Relaxed structures from a DFT study of interstitial H in amorphous In-Ga-Zn oxide (In:Ga:Zn = 4:2:3)

They can include metastable forms and reference structures, such as a clean host or a free molecule. Learned potentials proposed many of the starting structures, and made any amorphous part.

A periodic cell (Ga16HIn32O96Zn24, charge +1), relaxed in r2SCAN:
169
Lattice="13.0345 0 0 0 13.0345 0 0 0 13.0345" pbc="T T T"
In 11.694 2.654 0.001
In 12.526 6.403 0.124
O 10.799 7.716 0.267
In 8.233 4.202 0.379
O 12.83 4.378 0.374
O 0.179 1.224 0.571
O 5.818 0.291 0.748
O 7.699 8.495 0.838
In 3.262 5.561 0.905
O 8.193 11.488 0.916
O 6.349 3.372 0.986
Zn 9.133 7.062 0.982
Zn 1.721 8.478 1.282
In 12.042 12.532 1.341
O 4.866 9.955 1.437
O 8.388 1.264 1.539
O 3.122 0.885 1.609
Ga 6.632 1.651 1.639
Zn 11.451 9.025 1.589
O 12.488 10.575 1.705
In 6.204 11.496 1.708
O 12.985 7.613 1.844
Ga 1.384 1.155 1.96
O 11.194 2.863 2.065
O 8.675 5.472 2.076
O 2.992 7.228 2.162
O 2.115 10.073 2.246
O 3.507 4.215 2.435
Zn 5.34 3.924 2.593
Zn 9.238 11.309 2.664
Zn 7.826 8.96 2.752
O 9.879 9.353 2.774
O 0.55 12.774 2.899
In 9.788 1.678 2.98
Zn 12.62 3.628 2.964
O 10.547 12.692 3.016
O 5.725 1.924 3.242
O 1.143 2.45 3.223
Zn 3.755 10.348 3.2
Ga 0.768 10.894 3.165
Zn 4.151 0.71 3.298
O 7.436 10.783 3.352
O 4.941 11.957 3.435
Ga 7.855 5.658 3.699
In 0.135 6.926 3.785
O 7.569 7.512 3.947
Ga 3.342 7.561 3.915
O 0.561 4.934 4.014
O 6.268 4.787 4.056
O 8.481 2.875 4.23
In 2.53 3.937 4.208
O 4.477 8.899 4.452
O 12.706 10.018 4.488
Zn 1.05 1.135 4.745
In 10.763 9.258 4.686
O 2.216 11.018 4.684
O 10.897 1.783 4.827
O 11.392 7.284 4.764
O 1.646 7.89 4.759
Zn 6.213 11.205 4.767
O 3.044 0.918 4.868
O 3.399 5.985 4.917
In 6.492 2.594 5.091
In 11.158 12.771 5.241
O 8.688 5.535 5.346
O 9.925 11.037 5.3
Ga 9.9 3.253 5.367
O 4.24 3.355 5.423
O 11.195 4.569 5.376
Ga 7.619 7.931 5.741
Zn 3.336 12.194 5.656
O 0.05 0 5.883
O 1.438 2.96 5.875
In 5.123 5.307 5.885
Ga 10.345 6.234 5.888
In 1.273 9.634 5.872
O 7.115 9.727 6.05
O 6.936 0.882 6.255
In 0.01 4.351 6.291
O 5.029 11.406 6.345
O 9.401 8.046 6.367
In 5.029 9.176 6.535
Zn 2.45 6.777 6.578
O 6.134 7.162 6.603
In 3.164 2.091 6.802
O 6.464 3.878 6.795
In 8.686 10.947 6.935
O 2.971 8.719 7.004
O 9.276 3.217 7.108
O 0.765 6.068 7.12
Zn 8.118 4.986 7.167
O 10.207 12.997 7.197
O 2.919 0.013 7.471
O 0.492 10.489 7.587
In 8.52 1.242 7.671
O 3.884 5.807 7.677
O 10.041 5.802 7.697
In 0.967 12.479 7.682
In 5.623 12.928 7.708
O 4.838 1.909 8.156
O 12.283 3.989 8.3
Ga 9.891 8.042 8.276
O 7.71 12.259 8.289
O 11.721 7.992 8.364
Ga 10.44 3.953 8.477
O 9.28 9.836 8.533
Ga 6.072 3.387 8.614
O 2.289 2.806 8.729
Ga 11.148 0.403 8.78
O 7.113 5.202 8.811
O 5.156 9.101 8.759
O 12.945 0.712 8.919
Zn 2.933 4.652 8.977
In 12.922 6.344 9.049
In 5.382 6.435 9.018
Zn 12.845 9.439 9.02
In 3.012 8.99 9.072
O 10.164 1.899 9.157
O 7.277 2.086 9.217
Zn 0.381 2.639 9.219
O 1.218 8.069 9.516
O 5.128 12.483 9.694
Zn 3.674 1.906 9.834
O 4.811 4.278 9.775
O 2.36 10.777 9.907
O 10.728 12.098 9.924
O 9.411 7.52 9.989
In 8.766 11.363 10.035
O 9.726 4.312 10.094
O 1.465 5.253 10.084
O 3.726 7.255 10.301
Ga 6.141 9.175 10.325
In 8.322 5.792 10.45
O 6.628 7.34 10.48
Ga 3.519 12.049 10.454
Zn 6.406 0.648 10.628
In 8.823 2.464 10.743
O 12.371 9.829 10.867
O 2.634 0.618 10.996
H 4.215 7.741 11.022
O 7.27 10.361 11.043
O 12.24 6.715 11.099
Zn 1.857 7.156 11.114
O 8.209 0.332 11.189
O 0.079 2.541 11.208
In 10.877 8.344 11.202
O 5.02 1.827 11.381
O 7.322 3.883 11.478
Ga 11.44 11.483 11.531
Zn 0.737 0.716 11.587
Zn 1.135 10.376 11.575
O 9.948 10.237 11.74
In 5.251 3.9 11.919
In 1.302 4.165 11.869
O 5.055 8.855 11.859
O 0.162 11.991 12.017
O 3.935 11.645 12.229
O 8.221 6.165 12.528
O 2.277 9.122 12.508
O 9.7 2.892 12.621
O 3.199 3.799 12.572
In 6.376 7.343 12.687
Zn 8.3 10 12.734
In 3.977 0.674 12.811
O 1.63 6.273 12.786
O 10.76 12.845 12.791
Ga 3.929 9.926 12.914
Zn 8.842 0.079 13.031
O 5.129 5.78 13.015

A periodic cell (Ga16HIn32O96Zn24, charge +1), relaxed in HSE06:
169
Lattice="13.0345 0 0 0 13.0345 0 0 0 13.0345" pbc="T T T"
In 11.695 2.705 0.031
In 12.549 6.427 0.114
O 12.825 4.412 0.307
O 10.814 7.708 0.259
In 8.224 4.196 0.365
O 0.122 1.231 0.59
O 5.796 0.298 0.796
O 7.701 8.47 0.821
In 3.275 5.567 0.908
Zn 9.139 7.041 0.945
O 8.162 11.473 0.911
O 6.356 3.376 1.001
Zn 1.744 8.466 1.294
O 4.862 9.973 1.43
In 12.025 12.521 1.353
O 8.383 1.261 1.542
O 3.09 0.901 1.585
Zn 11.458 9.014 1.596
Ga 6.634 1.66 1.656
O 12.477 10.577 1.72
In 6.196 11.496 1.717
O 12.989 7.597 1.858
Ga 1.355 1.165 1.956
O 11.176 2.913 2.085
O 8.654 5.466 2.053
O 3.025 7.227 2.172
O 2.106 10.053 2.276
O 3.505 4.238 2.449
Zn 5.338 3.927 2.61
Zn 7.838 8.948 2.738
Zn 9.224 11.312 2.651
O 9.888 9.365 2.781
O 0.547 12.767 2.879
In 9.78 1.698 2.968
O 10.523 12.709 3.023
Zn 12.58 3.607 3.082
O 1.129 2.451 3.228
Zn 3.752 10.35 3.2
Ga 0.761 10.891 3.166
Zn 4.142 0.713 3.272
O 5.722 1.932 3.255
O 7.427 10.769 3.344
O 4.937 11.96 3.436
Ga 7.865 5.654 3.693
In 0.133 6.93 3.8
Ga 3.345 7.56 3.927
O 0.572 4.95 4.039
O 7.619 7.506 3.959
O 6.272 4.805 4.063
O 8.462 2.85 4.227
In 2.525 3.947 4.212
O 4.469 8.908 4.469
O 12.727 9.979 4.482
Zn 1.067 1.125 4.74
In 10.784 9.272 4.674
O 2.203 11.037 4.7
O 10.873 1.814 4.809
O 11.392 7.296 4.775
O 1.647 7.876 4.772
Zn 6.2 11.194 4.761
O 3.052 0.927 4.858
O 3.412 5.993 4.932
In 6.492 2.596 5.097
In 11.116 12.814 5.239
O 8.746 5.443 5.305
O 9.958 11.031 5.331
Ga 9.874 3.295 5.351
O 4.231 3.369 5.429
O 11.23 4.56 5.383
Ga 7.612 7.96 5.739
Zn 3.342 12.207 5.659
O 0.012 0.005 5.847
O 1.442 2.97 5.874
In 5.128 5.312 5.886
Ga 10.351 6.224 5.881
In 1.293 9.632 5.862
O 7.118 9.746 6.057
O 6.939 0.902 6.272
In 0.02 4.345 6.331
O 9.383 8.01 6.38
O 5.032 11.417 6.357
In 5.03 9.178 6.546
Zn 2.46 6.773 6.588
O 6.136 7.175 6.573
In 3.161 2.093 6.793
O 6.46 3.884 6.791
In 8.696 10.948 6.936
O 2.98 8.717 7.007
O 9.282 3.206 7.102
Zn 8.126 4.978 7.16
O 0.793 6.039 7.166
O 10.192 13.014 7.193
O 2.863 0.035 7.448
O 0.523 10.491 7.575
In 0.925 12.491 7.629
In 8.518 1.253 7.673
O 3.906 5.801 7.689
O 10.04 5.777 7.682
In 5.646 12.93 7.704
O 4.832 1.902 8.14
O 12.277 3.956 8.302
Ga 9.899 8.047 8.269
O 7.72 12.254 8.28
O 11.728 7.984 8.36
Ga 10.44 3.95 8.468
O 9.292 9.837 8.519
Ga 6.066 3.374 8.603
O 2.29 2.801 8.728
Ga 11.124 0.4 8.786
O 7.115 5.199 8.81
O 5.147 9.153 8.757
O 12.917 0.699 8.884
Zn 2.923 4.64 8.97
Zn 12.852 9.442 9.003
In 5.371 6.377 9.063
In 12.952 6.375 9.068
In 3.021 8.999 9.063
O 10.139 1.888 9.163
O 7.271 2.085 9.211
Zn 0.378 2.613 9.228
O 1.237 8.083 9.523
O 5.113 12.52 9.675
Zn 3.667 1.874 9.826
O 4.819 4.267 9.779
O 2.388 10.76 9.929
O 10.705 12.101 9.934
O 9.428 7.51 9.976
In 8.764 11.351 10.024
O 9.71 4.3 10.079
O 1.478 5.269 10.097
O 3.746 7.28 10.298
Ga 6.137 9.166 10.311
In 8.336 5.791 10.428
O 6.625 7.335 10.463
Ga 3.529 12.046 10.456
Zn 6.4 0.67 10.622
In 8.82 2.463 10.747
O 12.362 9.829 10.852
O 2.637 0.599 11.014
H 4.235 7.765 11.015
O 7.275 10.348 11.014
O 12.253 6.736 11.096
Zn 1.889 7.161 11.12
O 8.198 0.348 11.194
O 0.108 2.539 11.219
In 10.881 8.341 11.195
O 5.003 1.826 11.4
O 7.312 3.856 11.487
Ga 11.428 11.468 11.532
Zn 0.734 0.713 11.612
Zn 1.131 10.376 11.564
O 9.941 10.209 11.722
In 5.247 3.889 11.926
In 1.31 4.173 11.862
O 5.075 8.845 11.862
O 0.148 11.987 12.011
O 3.978 11.643 12.219
O 8.216 6.147 12.496
O 2.287 9.141 12.522
O 9.711 2.907 12.617
O 3.199 3.836 12.569
In 6.385 7.325 12.669
Zn 8.289 9.996 12.72
In 3.983 0.653 12.818
O 1.647 6.296 12.802
O 10.736 12.766 12.819
Ga 3.945 9.925 12.902
Zn 8.829 0.066 13.031
O 5.136 5.777 13.008

A periodic cell (Ga16In32O96Zn24), relaxed in r2SCAN:
168
Lattice="13.0345 0 0 0 13.0345 0 0 0 13.0345" pbc="T T T"
Zn 8.828 0.063 0.006
In 12.539 6.413 0.133
O 10.775 7.713 0.306
In 8.21 4.205 0.385
O 12.864 4.38 0.507
O 0.167 1.213 0.585
O 5.79 0.296 0.745
O 7.655 8.499 0.787
In 3.246 5.557 0.921
O 8.149 11.487 0.905
O 6.325 3.36 0.99
Zn 9.077 7.072 0.951
Zn 1.701 8.541 1.349
In 12.022 12.553 1.365
O 8.387 1.28 1.548
O 4.826 9.973 1.472
O 3.108 0.885 1.625
Ga 6.624 1.64 1.636
Zn 11.41 9.052 1.583
In 6.166 11.514 1.719
O 12.99 7.643 1.822
O 12.451 10.595 1.753
Ga 1.369 1.154 1.976
O 11.188 2.859 2.04
O 8.678 5.462 2.067
O 2.948 7.234 2.17
O 2.076 10.151 2.258
O 3.477 4.218 2.449
Zn 5.303 3.888 2.597
Zn 7.79 9.002 2.687
Zn 9.206 11.355 2.664
Zn 12.694 3.706 2.752
O 9.835 9.404 2.753
O 0.518 12.804 2.943
In 9.79 1.718 2.995
O 10.525 12.729 3.02
O 5.732 1.906 3.25
O 1.136 2.479 3.208
Zn 3.717 10.362 3.223
Ga 0.732 10.929 3.226
Zn 4.13 0.728 3.32
O 7.41 10.816 3.343
O 4.901 11.97 3.447
Ga 7.791 5.683 3.646
In 0.098 6.94 3.764
O 7.412 7.526 3.799
Ga 3.294 7.559 3.933
O 6.249 4.759 4.033
O 0.508 4.95 4
In 2.505 3.965 4.228
O 8.508 2.919 4.278
O 4.408 8.91 4.46
O 12.655 10.079 4.549
O 11.357 7.325 4.696
O 1.593 7.905 4.747
In 10.701 9.319 4.673
O 2.166 11.012 4.725
Zn 1.004 1.206 4.764
O 10.933 1.813 4.832
Zn 6.173 11.191 4.763
O 3 0.924 4.872
O 3.366 5.979 4.922
In 6.502 2.594 5.098
O 9.873 11.129 5.303
In 11.16 12.796 5.277
Ga 9.934 3.239 5.424
O 4.252 3.34 5.4
O 11.087 4.67 5.448
O 8.531 5.767 5.353
Ga 7.588 7.86 5.615
Zn 3.303 12.196 5.663
Ga 10.254 6.36 5.832
O 0.051 0.052 5.931
O 1.428 3.025 5.875
In 5.13 5.298 5.878
In 1.233 9.618 5.915
O 7.027 9.676 5.962
O 6.938 0.862 6.239
O 9.375 8.269 6.162
In 12.986 4.4 6.277
O 4.995 11.399 6.336
O 6.097 7.158 6.525
In 4.995 9.136 6.542
Zn 2.449 6.72 6.621
In 3.166 2.092 6.785
O 6.505 3.88 6.784
In 8.607 10.75 6.878
O 2.917 8.665 7.018
O 10.286 0.074 7.227
O 9.269 3.217 7.156
Zn 8.13 5.034 7.218
O 0.742 6.07 7.198
O 2.923 0.005 7.475
O 3.89 5.68 7.631
O 9.831 6.12 7.643
O 0.459 10.51 7.624
In 8.506 1.164 7.661
In 0.973 12.499 7.719
In 5.614 12.892 7.696
O 4.865 1.881 8.114
O 12.214 3.776 8.169
O 7.733 12.178 8.228
Ga 9.889 7.946 8.305
O 11.73 8.008 8.469
O 9.267 9.742 8.512
Ga 6.082 3.354 8.594
Ga 10.465 3.615 8.585
O 2.325 2.745 8.691
O 5.132 9.243 8.727
Ga 11.201 0.379 8.825
O 7.047 5.157 8.849
O 12.99 0.7 9.038
Zn 2.884 4.641 8.964
In 5.277 6.317 9.143
In 3.032 8.916 9.097
Zn 12.838 9.483 9.084
O 7.286 2.041 9.2
In 13.02 6.447 9.189
O 10.165 1.83 9.271
Zn 0.446 2.729 9.251
O 1.192 8.139 9.732
O 5.112 12.482 9.689
Zn 3.712 1.903 9.816
O 4.766 4.167 9.794
O 2.363 10.747 9.919
O 10.734 12.045 9.916
O 9.664 4.286 10.036
O 1.27 4.947 9.97
In 8.779 11.283 9.983
O 3.64 7.135 10.085
O 9.382 7.523 10.059
Ga 6.067 9.161 10.307
In 8.299 5.795 10.443
Ga 3.501 12.044 10.445
O 6.605 7.341 10.464
Zn 6.391 0.585 10.655
In 8.749 2.441 10.785
O 12.34 9.817 10.947
O 2.623 0.624 10.98
O 7.241 10.359 10.979
O 8.194 0.324 11.205
O 12.13 6.632 11.151
In 10.849 8.33 11.241
O 0.036 2.556 11.251
Zn 2.212 7.422 11.333
O 5.023 1.794 11.394
Zn 0.704 0.711 11.517
O 7.289 3.862 11.491
Zn 1.132 10.385 11.554
Ga 11.416 11.47 11.56
O 9.907 10.237 11.746
In 5.224 3.866 11.941
In 1.295 4.179 11.895
O 5.075 8.924 11.886
O 0.151 11.995 12.009
O 3.894 11.662 12.237
O 8.163 6.149 12.523
O 2.277 9.123 12.548
O 9.698 2.931 12.61
O 3.179 3.759 12.605
In 6.302 7.349 12.635
O 1.646 6.239 12.725
Zn 8.217 10.014 12.688
In 3.932 0.685 12.813
O 10.745 12.839 12.8
Ga 3.95 9.947 12.917
In 11.691 2.654 13.024
O 5.105 5.755 13.029

A periodic cell (Ga16In32O96Zn24), relaxed in HSE06:
168
Lattice="13.0345 0 0 0 13.0345 0 0 0 13.0345" pbc="T T T"
Zn 8.812 0.055 0.006
In 11.703 2.726 0.014
In 12.577 6.432 0.13
O 10.797 7.695 0.313
In 8.204 4.194 0.378
O 12.871 4.413 0.405
O 0.096 1.226 0.614
O 5.763 0.306 0.798
O 7.67 8.479 0.758
In 3.261 5.557 0.928
Zn 9.086 7.047 0.921
O 8.113 11.476 0.893
O 6.328 3.363 1.007
Zn 1.735 8.523 1.353
In 12.002 12.539 1.371
O 4.822 9.992 1.468
O 3.067 0.902 1.604
O 8.381 1.285 1.554
Zn 11.421 9.038 1.596
Ga 6.623 1.65 1.655
In 6.156 11.517 1.727
O 13.008 7.626 1.835
O 12.442 10.596 1.761
Ga 1.332 1.163 1.976
O 8.659 5.447 2.047
O 11.155 2.946 2.059
O 2.983 7.226 2.184
O 2.064 10.126 2.285
O 3.463 4.231 2.469
Zn 5.287 3.88 2.615
Zn 9.191 11.369 2.644
Zn 7.798 9.004 2.655
O 9.836 9.427 2.742
O 0.509 12.792 2.923
In 9.783 1.748 2.983
Zn 12.612 3.643 2.967
O 10.5 12.76 3.02
O 1.121 2.471 3.229
Zn 3.71 10.362 3.221
Ga 0.721 10.921 3.224
Zn 4.117 0.731 3.295
O 5.73 1.91 3.268
O 7.402 10.815 3.333
O 4.89 11.973 3.446
Ga 7.779 5.68 3.626
In 0.105 6.939 3.775
O 7.398 7.516 3.756
Ga 3.301 7.555 3.947
O 6.247 4.753 4.04
O 0.507 4.956 4.053
In 2.501 3.971 4.246
O 8.508 2.885 4.301
O 4.393 8.92 4.475
O 12.671 10.03 4.534
In 10.707 9.331 4.646
O 11.365 7.332 4.675
O 2.149 11.029 4.739
Zn 1.025 1.19 4.776
O 10.952 1.863 4.801
O 1.599 7.884 4.765
Zn 6.152 11.191 4.753
O 3.01 0.934 4.869
O 3.377 5.981 4.938
In 6.503 2.6 5.106
O 8.555 5.715 5.307
O 9.911 11.141 5.326
In 11.125 12.849 5.268
Ga 9.931 3.265 5.43
O 4.239 3.352 5.417
O 11.101 4.684 5.492
Ga 7.563 7.892 5.555
Zn 3.305 12.205 5.665
Ga 10.232 6.391 5.794
O 0.017 0.044 5.899
O 1.426 3.034 5.888
In 5.132 5.3 5.884
In 1.245 9.613 5.9
O 7.003 9.693 5.944
O 9.344 8.294 6.031
O 6.935 0.881 6.257
In 12.992 4.404 6.328
O 4.994 11.416 6.347
O 6.101 7.168 6.47
In 4.993 9.137 6.547
Zn 2.462 6.722 6.633
In 3.162 2.09 6.785
O 6.499 3.884 6.785
In 8.608 10.706 6.84
O 2.926 8.67 7.022
O 10.283 0.135 7.213
O 9.279 3.215 7.163
Zn 8.122 5.048 7.206
O 0.772 6.048 7.244
O 2.869 0.024 7.457
O 3.914 5.684 7.648
O 9.776 6.192 7.601
O 0.483 10.501 7.61
In 8.498 1.164 7.663
In 0.937 12.495 7.671
In 5.638 12.89 7.693
O 4.86 1.873 8.107
O 12.215 3.739 8.189
O 7.766 12.145 8.197
Ga 9.913 7.92 8.356
O 11.747 7.991 8.483
O 9.263 9.689 8.464
Ga 6.081 3.344 8.587
Ga 10.47 3.568 8.598
O 2.321 2.736 8.696
O 5.137 9.288 8.719
Ga 11.176 0.367 8.826
Zn 2.878 4.617 8.939
O 7.042 5.155 8.853
O 12.964 0.667 9.003
In 3.049 8.938 9.088
Zn 12.849 9.48 9.075
O 7.288 2.038 9.189
In 5.264 6.27 9.194
In 0.033 6.476 9.218
O 10.156 1.814 9.299
Zn 0.441 2.667 9.256
O 1.223 8.163 9.734
O 5.107 12.515 9.672
Zn 3.711 1.881 9.816
O 4.773 4.152 9.802
O 2.391 10.743 9.936
In 8.793 11.209 9.934
O 10.708 12.025 9.904
O 9.649 4.278 10.017
O 1.319 5 9.994
O 3.684 7.2 10.097
O 9.41 7.5 10.097
Ga 6.06 9.142 10.296
In 8.302 5.785 10.435
Ga 3.515 12.047 10.449
O 6.608 7.331 10.457
Zn 6.386 0.603 10.655
In 8.745 2.441 10.798
O 12.339 9.819 10.938
O 7.248 10.346 10.935
O 2.627 0.609 11
O 8.177 0.376 11.232
O 12.173 6.666 11.16
O 0.073 2.548 11.256
Zn 2.244 7.433 11.338
In 10.872 8.321 11.264
O 5.006 1.792 11.416
Zn 0.704 0.708 11.549
O 7.28 3.837 11.504
Zn 1.134 10.389 11.547
Ga 11.402 11.453 11.552
O 9.898 10.202 11.71
In 1.314 4.192 11.881
O 5.12 8.928 11.904
In 5.221 3.855 11.953
O 0.136 11.995 12.002
O 3.939 11.664 12.228
O 8.158 6.123 12.503
O 9.716 2.95 12.61
O 3.184 3.786 12.609
In 6.316 7.332 12.624
O 2.297 9.143 12.555
O 1.681 6.267 12.745
Zn 8.206 10.016 12.663
In 3.935 0.669 12.823
O 10.715 12.742 12.824
Ga 3.971 9.949 12.906
O 5.11 5.755 13.02

A periodic cell (Ga16HIn32O96Zn24, charge +1), relaxed in r2SCAN:
169
Lattice="13.0345 0 0 0 13.0345 0 0 0 13.0345" pbc="T T T"
Zn 8.85 0.079 0.005
In 12.526 6.378 0.159
O 10.79 7.693 0.295
In 8.219 4.185 0.401
O 12.85 4.341 0.492
O 0.207 1.205 0.551
O 5.82 0.272 0.758
O 7.689 8.504 0.81
In 3.265 5.551 0.918
O 8.193 11.5 0.92
O 6.327 3.36 0.998
Zn 9.107 7.053 0.978
Zn 1.714 8.488 1.286
O 4.846 9.952 1.422
In 12.017 12.563 1.37
O 8.399 1.308 1.536
O 3.133 0.862 1.621
Ga 6.629 1.635 1.641
Zn 11.431 9.032 1.595
O 12.452 10.596 1.709
In 6.193 11.483 1.709
O 12.984 7.626 1.84
Ga 1.394 1.138 1.956
O 11.22 2.792 2.031
O 8.681 5.452 2.093
O 2.961 7.218 2.167
O 2.086 10.095 2.23
O 3.488 4.219 2.46
Zn 5.309 3.879 2.607
Zn 12.712 3.68 2.728
Zn 7.805 8.973 2.731
Zn 9.226 11.329 2.675
O 9.851 9.371 2.77
O 0.535 12.784 2.913
In 9.79 1.711 3.003
O 10.527 12.716 3.034
O 1.153 2.456 3.193
Zn 3.728 10.34 3.187
Ga 0.741 10.9 3.171
Zn 4.146 0.701 3.318
O 5.737 1.899 3.258
O 7.428 10.796 3.349
O 4.917 11.941 3.433
Ga 7.796 5.664 3.675
In 0.106 6.927 3.781
O 7.394 7.506 3.845
Ga 3.306 7.537 3.921
O 0.51 4.927 3.993
O 6.248 4.743 4.061
In 2.502 3.931 4.225
O 8.51 2.925 4.285
O 4.428 8.887 4.432
O 12.675 10.031 4.494
Zn 1.013 1.159 4.737
O 11.368 7.304 4.734
In 10.719 9.292 4.692
O 2.194 11.001 4.686
O 10.934 1.804 4.84
O 1.615 7.875 4.771
Zn 6.196 11.209 4.758
O 3.013 0.916 4.868
O 3.377 5.97 4.936
In 6.503 2.589 5.104
O 9.892 11.092 5.332
In 11.149 12.784 5.273
Ga 9.935 3.225 5.431
O 4.226 3.336 5.436
O 8.528 5.77 5.388
O 11.092 4.65 5.476
Ga 7.608 7.833 5.658
Zn 3.305 12.188 5.652
O 0.052 0 5.895
O 1.401 2.969 5.871
In 5.109 5.269 5.892
Ga 10.265 6.339 5.87
In 1.242 9.623 5.873
O 7.036 9.652 5.975
O 6.944 0.857 6.234
O 9.384 8.244 6.219
In 12.998 4.372 6.255
O 5.01 11.398 6.336
In 4.992 9.169 6.486
Zn 2.438 6.753 6.6
O 6.105 7.142 6.617
In 3.14 2.071 6.807
O 6.496 3.874 6.802
In 8.614 10.741 6.904
O 2.955 8.702 7.012
O 0.749 6.051 7.139
O 10.269 0.077 7.221
O 9.294 3.219 7.172
Zn 8.137 5 7.244
O 2.911 13.019 7.471
O 0.468 10.472 7.597
In 8.505 1.174 7.66
O 3.901 5.795 7.695
O 9.839 6.075 7.679
In 0.963 12.461 7.691
In 5.62 12.906 7.696
O 4.85 1.859 8.117
O 7.739 12.182 8.237
O 12.259 3.971 8.295
Ga 9.864 7.929 8.324
O 11.705 7.969 8.442
Ga 6.062 3.363 8.614
Ga 10.482 3.668 8.601
O 9.205 9.718 8.559
O 2.297 2.813 8.698
O 5.18 9.031 8.74
Ga 11.19 0.383 8.81
O 7.012 5.192 8.855
In 5.443 6.63 8.862
O 12.981 0.707 8.962
Zn 2.964 4.665 9.008
Zn 12.836 9.426 9.041
In 12.931 6.329 9.08
In 3.007 8.985 9.079
O 7.291 2.052 9.194
Zn 0.429 2.65 9.213
O 10.214 1.866 9.274
O 1.22 8.057 9.536
O 5.15 12.414 9.681
Zn 3.736 2.001 9.849
O 4.731 4.043 9.808
O 2.365 10.781 9.891
O 10.751 12.042 9.9
In 8.789 11.314 10.005
O 9.654 4.298 10.052
O 1.467 5.224 10.1
O 9.411 7.489 10.091
O 3.735 7.23 10.268
Ga 6.149 9.203 10.334
Ga 3.508 12.08 10.427
In 8.277 5.782 10.47
O 6.636 7.37 10.473
Zn 6.403 0.559 10.652
In 8.757 2.442 10.776
O 12.379 9.803 10.899
O 2.654 0.659 10.966
H 4.229 7.702 10.989
O 7.259 10.404 11.049
O 12.252 6.671 11.14
Zn 1.875 7.148 11.131
O 8.22 0.314 11.19
O 0.068 2.565 11.213
In 10.894 8.32 11.234
O 5.072 1.768 11.424
O 7.302 3.872 11.494
Ga 11.45 11.473 11.538
Zn 0.756 0.721 11.556
Zn 1.145 10.375 11.571
O 9.955 10.238 11.746
O 5.043 8.866 11.841
In 5.239 3.868 11.931
In 1.311 4.154 11.903
O 0.175 11.995 11.966
O 3.895 11.649 12.212
O 2.272 9.1 12.5
O 9.704 2.925 12.602
O 3.198 3.754 12.61
O 8.176 6.141 12.552
In 6.354 7.345 12.678
Zn 8.305 10.014 12.732
In 3.972 0.664 12.818
O 1.629 6.233 12.788
O 10.775 12.874 12.78
Ga 3.917 9.93 12.896
In 11.69 2.61 13.005
O 5.106 5.777 12.995
